Relaxed structures from a DFT study of the gas-phase protolysis ZrF4 + HCOOH → Zr(HCOO)F3 + HF

They can include metastable forms and fragments. Learned potentials proposed many of the starting structures.

A free molecule (1 C, 3 F, 1 H, 2 O and 1 Zr atoms, singlet), relaxed in ωB97X-D3(BJ):
8
pbc="F F F"
Zr 0.464 -0.535 0.699
F 1.186 0.382 2.198
F 1.977 -1.384 -0.065
F -0.762 -1.746 1.487
O -0.214 1.386 -0.089
C -0.738 0.841 -1.114
H -1.245 1.466 -1.872
O -0.669 -0.41 -1.245

The reactants' complex (1 C, 4 F, 2 H, 2 O and 1 Zr atoms, singlet), relaxed in ωB97X-D3(BJ):
10
pbc="F F F"
Zr 0.639 -1.292 -0.441
F 2.27 -1.015 0.504
F -0.008 0.156 -1.631
F -0.648 -2.439 0.371
F 1.252 -2.418 -1.848
O -0.184 0.257 1.08
C -0.704 1.366 1.008
H -1.011 1.913 1.915
O -0.952 2.014 -0.094
H -0.652 1.458 -0.865
